Relaxed structures from a DFT study of Pt(MeCp)Me3 adsorbed on β-Si3N4(0001) with 6.0 F and 6.0 NH per nm²

They can include metastable forms and reference structures, such as a clean host or a free molecule. Learned potentials proposed many of the starting structures, and made any amorphous part.

A slab (C9F9H43N60PtSi45), relaxed in r2SCAN+rVV10 with the first 60 atoms held:
167
Lattice="13.1581 0 0 -6.5791 11.3953 0 0 0 29" pbc="T T F"
H 10.907 0.976 5
H 6.859 1.361 5
H 1.971 1.461 5
H 4.328 4.775 5
H 0.28 5.159 5
H 8.55 5.26 5
H -2.251 8.573 5
H 6.859 8.957 5
H 1.971 9.058 5
H 4.546 1.866 5.36
H -0.657 2.727 5.36
H 9.268 3.005 5.359
H -2.033 5.664 5.36
H 5.922 6.525 5.36
H 2.689 6.803 5.359
H 4.546 9.463 5.36
H -0.657 10.323 5.36
H -3.89 10.602 5.359
N 8.772 0 6.197
Si 10.487 0.212 6.197
Si 7.731 1.379 6.197
Si 1.52 2.207 6.197
N -0.203 2.392 6.197
N 4.609 2.426 6.197
N 8.752 2.779 6.197
N 2.193 3.798 6.197
Si 3.908 4.011 6.197
Si 1.152 5.177 6.197
Si 8.099 6.006 6.197
N -1.97 6.225 6.197
N 6.376 6.191 6.197
N 2.173 6.577 6.197
N -4.386 7.597 6.197
Si -2.672 7.809 6.197
Si 7.731 8.975 6.197
Si 1.52 9.804 6.197
N -0.203 9.989 6.197
N 4.609 10.023 6.197
N -4.406 10.375 6.197
N 4.386 0 7.649
N 10.985 1.02 7.649
N 1.97 1.372 7.649
N 6.782 1.406 7.649
Si 5.059 1.591 7.649
Si -1.152 2.42 7.649
Si 9.251 3.586 7.649
N -2.193 3.799 7.649
N 4.406 4.818 7.649
N 0.203 5.205 7.649
N 8.549 5.171 7.649
Si -1.52 5.389 7.649
Si 5.427 6.218 7.649
Si 2.672 7.384 7.649
N 4.386 7.597 7.649
N -2.173 8.617 7.649
N 1.97 8.969 7.649
N 6.782 9.003 7.649
Si 5.059 9.188 7.649
Si -1.152 10.017 7.649
Si -3.908 11.183 7.649
N 8.773 0 9.105
Si 10.489 0.203 9.093
Si 7.739 1.386 9.092
Si 1.508 2.211 9.094
N -0.22 2.387 9.106
N 4.621 2.415 9.105
N 8.756 2.793 9.104
N 2.192 3.798 9.104
Si 3.909 3.999 9.093
Si 1.159 5.184 9.093
Si 8.089 6.011 9.087
N -1.957 6.214 9.106
N 6.361 6.185 9.102
N 2.176 6.591 9.103
N -4.386 7.598 9.103
Si -2.668 7.799 9.093
Si 7.74 8.983 9.092
Si 1.51 9.808 9.092
N -0.219 9.985 9.105
N 4.621 10.013 9.103
N -4.404 10.393 9.105
N 10.953 1.026 10.538
N 1.99 1.4 10.54
N 6.794 1.375 10.538
N 4.372 4.824 10.537
N 0.215 5.172 10.539
N 8.574 5.196 10.526
N -2.209 8.625 10.537
N 1.995 8.995 10.535
N 6.794 8.968 10.536
Si 5.077 1.589 10.572
Si -1.162 2.407 10.575
Si 9.245 3.601 10.57
Si -1.502 5.389 10.576
Si 5.416 6.202 10.567
Si 2.667 7.401 10.567
Si 5.078 9.182 10.566
Si -1.164 10.003 10.571
Si -3.917 11.201 10.573
N 4.385 0.001 10.675
N -2.193 3.799 10.673
N 4.388 7.594 10.666
N 4.615 2.5 11.949
N 8.695 2.741 11.948
N 6.44 6.152 11.939
N 2.117 6.543 11.942
N -0.141 9.95 11.945
N 4.61 10.086 11.941
N -4.475 10.344 11.948
Si 10.468 0.22 11.978
Si 7.732 1.349 11.981
Si 1.541 2.221 11.987
N -0.146 2.362 11.954
Si 3.886 4.028 11.983
Si 1.152 5.154 11.982
Si 8.127 6.021 11.963
N -1.968 6.298 11.951
Si -2.691 7.828 11.986
Si 7.727 8.949 11.981
Si 1.546 9.812 11.98
N 2.194 3.8 12.137
N -4.386 7.599 12.133
N 2.195 11.391 12.132
H 4.621 1.97 12.811
H -0.61 2.633 12.815
H 9.18 2.991 12.803
H -1.949 5.777 12.821
H 5.977 6.399 12.806
H 2.548 6.835 12.811
H 4.642 9.565 12.809
H -0.609 10.174 12.814
H -4.033 10.626 12.814
F 8.629 5.189 13.221
F 10.933 1.039 13.259
F 6.778 1.329 13.26
F 2.048 1.401 13.256
F 4.353 4.869 13.258
F 0.203 5.15 13.261
F -2.237 8.683 13.251
F 6.768 8.919 13.257
F 2.043 8.994 13.256
H 10.712 3.916 14.039
H 7.327 3.581 14.622
H 7.255 6.472 14.928
H -3.537 6.63 15.001
C 11.027 3.654 15.055
H 11.045 2.569 15.158
H -1.127 4.046 15.216
H -1.83 6.223 15.309
C 7.574 3.722 15.663
H 5.734 6.105 15.746
C -2.828 6.271 15.75
C 6.814 6.198 15.888
H 8.343 1.708 16.285
Pt 9.687 4.432 16.412
C 7.383 4.919 16.402
C 8.1 2.726 16.55
H -2.802 6.972 16.587
H 6.996 7.018 16.582
H -1.048 5.118 17.265
C -1.85 4.51 17.681
C 7.812 4.675 17.744
C 8.24 3.312 17.829
H -1.479 3.498 17.853
H -2.175 4.946 18.627
H 7.771 5.387 18.555
H 8.625 2.825 18.712

A slab (C9F9H43N60PtSi45), relaxed in r2SCAN+rVV10 with the first 60 atoms held:
167
Lattice="13.1581 0 0 -6.5791 11.3953 0 0 0 29" pbc="T T F"
H 10.907 0.976 5
H 6.859 1.361 5
H 1.971 1.461 5
H 4.328 4.775 5
H 0.28 5.159 5
H 8.55 5.26 5
H -2.251 8.573 5
H 6.859 8.957 5
H 1.971 9.058 5
H 4.546 1.866 5.36
H -0.657 2.727 5.36
H 9.268 3.005 5.359
H -2.033 5.664 5.36
H 5.922 6.525 5.36
H 2.689 6.803 5.359
H 4.546 9.463 5.36
H -0.657 10.323 5.36
H -3.89 10.602 5.359
N 8.772 0 6.197
Si 10.487 0.212 6.197
Si 7.731 1.379 6.197
Si 1.52 2.207 6.197
N -0.203 2.392 6.197
N 4.609 2.426 6.197
N 8.752 2.779 6.197
N 2.193 3.798 6.197
Si 3.908 4.011 6.197
Si 1.152 5.177 6.197
Si 8.099 6.006 6.197
N -1.97 6.225 6.197
N 6.376 6.191 6.197
N 2.173 6.577 6.197
N -4.386 7.597 6.197
Si -2.672 7.809 6.197
Si 7.731 8.975 6.197
Si 1.52 9.804 6.197
N -0.203 9.989 6.197
N 4.609 10.023 6.197
N -4.406 10.375 6.197
N 4.386 0 7.649
N 10.985 1.02 7.649
N 1.97 1.372 7.649
N 6.782 1.406 7.649
Si 5.059 1.591 7.649
Si -1.152 2.42 7.649
Si 9.251 3.586 7.649
N -2.193 3.799 7.649
N 4.406 4.818 7.649
N 0.203 5.205 7.649
N 8.549 5.171 7.649
Si -1.52 5.389 7.649
Si 5.427 6.218 7.649
Si 2.672 7.384 7.649
N 4.386 7.597 7.649
N -2.173 8.617 7.649
N 1.97 8.969 7.649
N 6.782 9.003 7.649
Si 5.059 9.188 7.649
Si -1.152 10.017 7.649
Si -3.908 11.183 7.649
N 8.772 0.001 9.104
Si 10.489 0.203 9.093
Si 7.739 1.387 9.094
Si 1.509 2.21 9.093
N -0.219 2.386 9.106
N 4.623 2.415 9.105
N 8.756 2.795 9.105
N 2.193 3.798 9.103
Si 3.909 3.999 9.092
Si 1.16 5.183 9.088
Si 8.089 6.008 9.093
N -1.959 6.214 9.104
N 6.36 6.185 9.103
N 2.176 6.592 9.102
N -4.386 7.596 9.105
Si -2.669 7.798 9.093
Si 7.739 8.982 9.092
Si 1.509 9.809 9.092
N -0.219 9.984 9.105
N 4.62 10.013 9.103
N -4.402 10.39 9.105
N 10.951 1.026 10.539
N 1.995 1.399 10.537
N 6.797 1.375 10.54
N 4.369 4.826 10.536
N 0.212 5.171 10.527
N 8.57 5.195 10.538
N -2.206 8.622 10.54
N 1.992 8.995 10.537
N 6.792 8.968 10.535
Si 5.08 1.589 10.573
Si -1.161 2.404 10.575
Si 9.245 3.601 10.575
Si -1.504 5.386 10.57
Si 5.413 6.205 10.566
Si 2.664 7.402 10.567
Si 5.076 9.184 10.568
Si -1.162 10.002 10.572
Si -3.913 11.2 10.571
N 4.388 0 10.675
N -2.192 3.797 10.673
N 4.383 7.597 10.666
N 4.616 2.501 11.947
N 6.43 6.158 11.941
N -1.974 6.291 11.948
N 2.109 6.541 11.94
N -0.142 9.948 11.949
N 4.609 10.089 11.943
N -4.47 10.34 11.945
Si 10.467 0.224 11.982
Si 7.732 1.353 11.986
Si 1.546 2.215 11.985
N -0.14 2.352 11.95
N 8.698 2.743 11.954
Si 3.887 4.028 11.981
Si 1.15 5.146 11.964
Si 8.116 6.018 11.978
Si -2.696 7.822 11.982
Si 7.726 8.948 11.98
Si 1.546 9.814 11.983
N 2.194 3.797 12.134
N 8.769 7.597 12.133
N 2.194 11.393 12.137
H 4.638 1.977 12.813
H -0.601 2.594 12.822
H 9.164 3.011 12.815
H -2 5.747 12.803
H 5.964 6.392 12.809
H 2.555 6.819 12.805
H 4.646 9.57 12.811
H -0.605 10.207 12.811
H -4.043 10.634 12.814
F 2.064 1.391 13.247
F 0.181 5.132 13.226
F 10.937 1.048 13.261
F 6.768 1.325 13.256
F 4.341 4.872 13.257
F 8.592 5.203 13.258
F -2.233 8.654 13.263
F 6.768 8.928 13.256
F 2.041 8.989 13.257
H -1.945 3.964 14.056
H -0.454 6.983 14.8
H 0.897 3.404 14.918
H 2.028 5.541 14.907
C 10.81 3.83 15.067
H -0.354 2.163 15.189
H 10.55 2.78 15.198
H 9.914 4.44 15.181
C 0.237 2.951 15.66
C -0.431 6.64 15.823
C 2.07 5.937 15.922
H 2.597 6.895 15.888
Pt -0.946 4.438 16.448
H 0.84 2.503 16.453
H 2.664 5.248 16.523
C 0.705 6.114 16.494
H -2.52 7.034 16.542
C -1.523 6.677 16.752
H 11.485 1.977 17.145
C 11.428 2.948 17.635
C 0.313 5.801 17.832
H 10.384 3.176 17.855
C -1.062 6.166 17.986
H -1.159 2.912 18.564
H 0.961 5.407 18.601
H -1.651 6.049 18.883

A slab (C9F9H43N60PtSi45), relaxed in r2SCAN+rVV10 with the first 60 atoms held:
167
Lattice="13.1581 0 0 -6.5791 11.3953 0 0 0 29" pbc="T T F"
H 10.907 0.976 5
H 6.859 1.361 5
H 1.971 1.461 5
H 4.328 4.775 5
H 0.28 5.159 5
H 8.55 5.26 5
H -2.251 8.573 5
H 6.859 8.957 5
H 1.971 9.058 5
H 4.546 1.866 5.36
H -0.657 2.727 5.36
H 9.268 3.005 5.359
H -2.033 5.664 5.36
H 5.922 6.525 5.36
H 2.689 6.803 5.359
H 4.546 9.463 5.36
H -0.657 10.323 5.36
H -3.89 10.602 5.359
N 8.772 0 6.197
Si 10.487 0.212 6.197
Si 7.731 1.379 6.197
Si 1.52 2.207 6.197
N -0.203 2.392 6.197
N 4.609 2.426 6.197
N 8.752 2.779 6.197
N 2.193 3.798 6.197
Si 3.908 4.011 6.197
Si 1.152 5.177 6.197
Si 8.099 6.006 6.197
N -1.97 6.225 6.197
N 6.376 6.191 6.197
N 2.173 6.577 6.197
N -4.386 7.597 6.197
Si -2.672 7.809 6.197
Si 7.731 8.975 6.197
Si 1.52 9.804 6.197
N -0.203 9.989 6.197
N 4.609 10.023 6.197
N -4.406 10.375 6.197
N 4.386 0 7.649
N 10.985 1.02 7.649
N 1.97 1.372 7.649
N 6.782 1.406 7.649
Si 5.059 1.591 7.649
Si -1.152 2.42 7.649
Si 9.251 3.586 7.649
N -2.193 3.799 7.649
N 4.406 4.818 7.649
N 0.203 5.205 7.649
N 8.549 5.171 7.649
Si -1.52 5.389 7.649
Si 5.427 6.218 7.649
Si 2.672 7.384 7.649
N 4.386 7.597 7.649
N -2.173 8.617 7.649
N 1.97 8.969 7.649
N 6.782 9.003 7.649
Si 5.059 9.188 7.649
Si -1.152 10.017 7.649
Si -3.908 11.183 7.649
N 8.771 0.001 9.104
Si 10.488 0.202 9.092
Si 7.738 1.386 9.092
Si 1.51 2.21 9.093
N -0.218 2.388 9.103
N 4.622 2.414 9.106
N 8.755 2.794 9.103
N 2.193 3.798 9.104
Si 3.91 3.999 9.094
Si 1.161 5.184 9.092
Si 8.087 6.01 9.092
N -1.958 6.215 9.102
N 6.359 6.184 9.106
N 2.177 6.593 9.105
N -4.387 7.597 9.103
Si -2.671 7.799 9.088
Si 7.738 8.984 9.094
Si 1.509 9.808 9.092
N -0.218 9.985 9.104
N 4.62 10.012 9.105
N -4.403 10.392 9.106
N 10.95 1.029 10.535
N 1.992 1.398 10.539
N 6.793 1.376 10.538
N 4.371 4.821 10.54
N 0.215 5.173 10.537
N 8.573 5.198 10.535
N -2.207 8.625 10.528
N 1.992 8.995 10.537
N 6.793 8.969 10.538
Si 5.075 1.589 10.576
Si -1.164 2.408 10.567
Si 9.246 3.606 10.566
Si -1.501 5.388 10.566
Si 5.415 6.201 10.573
Si 2.664 7.401 10.572
Si 5.077 9.185 10.571
Si -1.162 10.004 10.572
Si -3.915 11.198 10.576
N 4.386 -0.001 10.674
N -2.192 3.801 10.665
N 4.385 7.595 10.675
N -0.147 2.361 11.942
N 8.697 2.749 11.941
N 6.436 6.146 11.948
N -1.969 6.298 11.94
N 2.106 6.546 11.949
N -0.141 9.955 11.949
N 4.612 10.097 11.945
Si 10.467 0.231 11.98
Si 7.735 1.359 11.978
Si 1.539 2.219 11.982
N 4.606 2.491 11.955
Si 3.885 4.022 11.987
Si 1.147 5.15 11.983
Si 8.122 6.015 11.981
Si -2.701 7.825 11.964
Si 7.725 8.95 11.986
Si 1.547 9.821 11.979
N -4.47 10.341 11.951
N 8.775 0.004 12.132
N 2.19 3.799 12.136
N 8.768 7.595 12.131
H 4.6 1.952 12.815
H -0.615 2.588 12.81
H 9.131 3.037 12.809
H -1.956 5.77 12.804
H 5.971 6.386 12.814
H 2.562 6.817 12.811
H 4.649 9.579 12.814
H -0.599 10.251 12.805
H -4.026 10.618 12.821
F -2.235 8.672 13.226
F 10.927 1.071 13.256
F 2.014 1.399 13.26
F 6.793 1.351 13.26
F 4.341 4.871 13.257
F 0.186 5.134 13.258
F 8.629 5.2 13.256
F 6.76 8.918 13.254
F 2.049 9.005 13.256
H -2.166 11.127 14.017
H -0.152 8.354 14.502
C 4.46 0.143 15.032
H 5.335 0.788 15.118
H -2.419 6.759 15.054
H -3.848 8.733 15.115
H 3.561 0.732 15.207
H -4.417 10.386 15.448
C -0.301 8.55 15.552
C -3.884 9.528 15.862
H -1.347 5.717 15.993
C -1.965 6.618 16.036
H 1.049 10.296 15.952
C 0.347 9.566 16.327
C -1.138 7.797 16.419
Pt -1.951 10 16.392
H -4.425 9.177 16.743
H -2.766 6.445 16.755
H 2.789 0.269 17.349
C -1.026 8.358 17.728
C -0.094 9.445 17.664
C -2.812 11.338 17.7
H 4.417 0.812 17.807
H 0.202 10.074 18.49
H -1.521 7.991 18.614
H -2.928 10.846 18.668

A slab (C9F9H43N60PtSi45), relaxed in r2SCAN+rVV10 with the first 60 atoms held:
167
Lattice="13.1581 0 0 -6.5791 11.3953 0 0 0 29" pbc="T T F"
H 10.907 0.976 5
H 6.859 1.361 5
H 1.971 1.461 5
H 4.328 4.775 5
H 0.28 5.159 5
H 8.55 5.26 5
H -2.251 8.573 5
H 6.859 8.957 5
H 1.971 9.058 5
H 4.546 1.866 5.36
H -0.657 2.727 5.36
H 9.268 3.005 5.359
H -2.033 5.664 5.36
H 5.922 6.525 5.36
H 2.689 6.803 5.359
H 4.546 9.463 5.36
H -0.657 10.323 5.36
H -3.89 10.602 5.359
N 8.772 0 6.197
Si 10.487 0.212 6.197
Si 7.731 1.379 6.197
Si 1.52 2.207 6.197
N -0.203 2.392 6.197
N 4.609 2.426 6.197
N 8.752 2.779 6.197
N 2.193 3.798 6.197
Si 3.908 4.011 6.197
Si 1.152 5.177 6.197
Si 8.099 6.006 6.197
N -1.97 6.225 6.197
N 6.376 6.191 6.197
N 2.173 6.577 6.197
N -4.386 7.597 6.197
Si -2.672 7.809 6.197
Si 7.731 8.975 6.197
Si 1.52 9.804 6.197
N -0.203 9.989 6.197
N 4.609 10.023 6.197
N -4.406 10.375 6.197
N 4.386 0 7.649
N 10.985 1.02 7.649
N 1.97 1.372 7.649
N 6.782 1.406 7.649
Si 5.059 1.591 7.649
Si -1.152 2.42 7.649
Si 9.251 3.586 7.649
N -2.193 3.799 7.649
N 4.406 4.818 7.649
N 0.203 5.205 7.649
N 8.549 5.171 7.649
Si -1.52 5.389 7.649
Si 5.427 6.218 7.649
Si 2.672 7.384 7.649
N 4.386 7.597 7.649
N -2.173 8.617 7.649
N 1.97 8.969 7.649
N 6.782 9.003 7.649
Si 5.059 9.188 7.649
Si -1.152 10.017 7.649
Si -3.908 11.183 7.649
N 8.772 0 9.104
Si 10.488 0.201 9.092
Si 7.739 1.385 9.092
Si 1.51 2.211 9.089
N -0.218 2.387 9.102
N 4.622 2.416 9.105
N 8.756 2.794 9.103
N 2.193 3.799 9.105
Si 3.91 4 9.094
Si 1.16 5.185 9.092
Si 8.089 6.01 9.092
N -1.956 6.215 9.104
N 6.36 6.184 9.105
N 2.177 6.593 9.106
N -4.385 7.597 9.104
Si -2.669 7.8 9.093
Si 7.739 8.982 9.092
Si 1.508 9.807 9.094
N -0.22 9.984 9.106
N 4.621 10.012 9.105
N -4.403 10.39 9.104
N 10.951 1.028 10.535
N 1.992 1.396 10.53
N 6.794 1.374 10.537
N 4.371 4.825 10.539
N 0.216 5.17 10.537
N 8.574 5.197 10.535
N -2.206 8.623 10.539
N 1.99 8.996 10.54
N 6.793 8.967 10.535
Si 5.077 1.587 10.573
Si -1.164 2.407 10.566
Si 9.247 3.604 10.566
Si -1.501 5.387 10.569
Si 5.417 6.204 10.572
Si 2.664 7.402 10.573
Si 5.078 9.185 10.571
Si -1.162 10.004 10.575
Si -3.915 11.195 10.573
N 4.385 0 10.672
N -2.191 3.8 10.667
N 4.385 7.597 10.675
N -0.143 2.36 11.94
N 4.611 2.495 11.95
N 8.698 2.745 11.94
N 6.438 6.147 11.947
N -1.968 6.293 11.944
N 2.108 6.543 11.948
N 4.614 10.098 11.945
N -4.472 10.338 11.947
Si 10.467 0.231 11.982
Si 7.734 1.356 11.978
Si 1.544 2.22 11.968
Si 3.889 4.024 11.983
Si 1.149 5.149 11.982
Si 8.126 6.015 11.982
Si -2.692 7.823 11.983
Si 7.726 8.944 11.982
Si 1.542 9.819 11.985
N -0.144 9.961 11.953
N 8.775 0.002 12.134
N 2.194 3.797 12.138
N -4.385 7.595 12.135
H 4.637 1.967 12.816
H -0.604 2.634 12.799
H 9.13 3.036 12.809
H -1.941 5.771 12.81
H 5.976 6.407 12.81
H 2.543 6.832 12.816
H 4.644 9.576 12.812
H -0.609 10.234 12.813
H -4.021 10.602 12.816
F 2.035 1.39 13.234
F 6.75 8.904 13.243
F 10.931 1.07 13.257
F 6.788 1.357 13.257
F 4.343 4.859 13.265
F 0.192 5.119 13.259
F 8.625 5.194 13.255
F -2.224 8.65 13.259
F 2.047 8.998 13.256
H 4.144 0.219 14.071
H -5.234 10.884 14.817
H 0.166 1.606 14.881
H 2.582 3.138 15.044
H -3.929 9.683 15.029
C 4.553 0.067 15.076
H 5.392 0.746 15.228
H -1.673 10.434 15.155
C -4.571 10.403 15.54
C 0.052 1.897 15.925
C 2.522 2.702 16.029
H -0.518 2.829 15.957
H -5.173 9.867 16.276
H -0.538 1.127 16.423
Pt 3.1 0.478 16.476
C 1.377 2.074 16.586
H 4.554 3.11 16.893
C 3.565 2.696 17.015
H -2.621 9.404 16.968
C -2.646 10.325 17.55
H -1.628 10.593 17.836
C 1.715 1.654 17.912
C 3.063 2.056 18.171
H -3.248 10.163 18.445
H 1.047 1.167 18.605
H 3.612 1.877 19.084
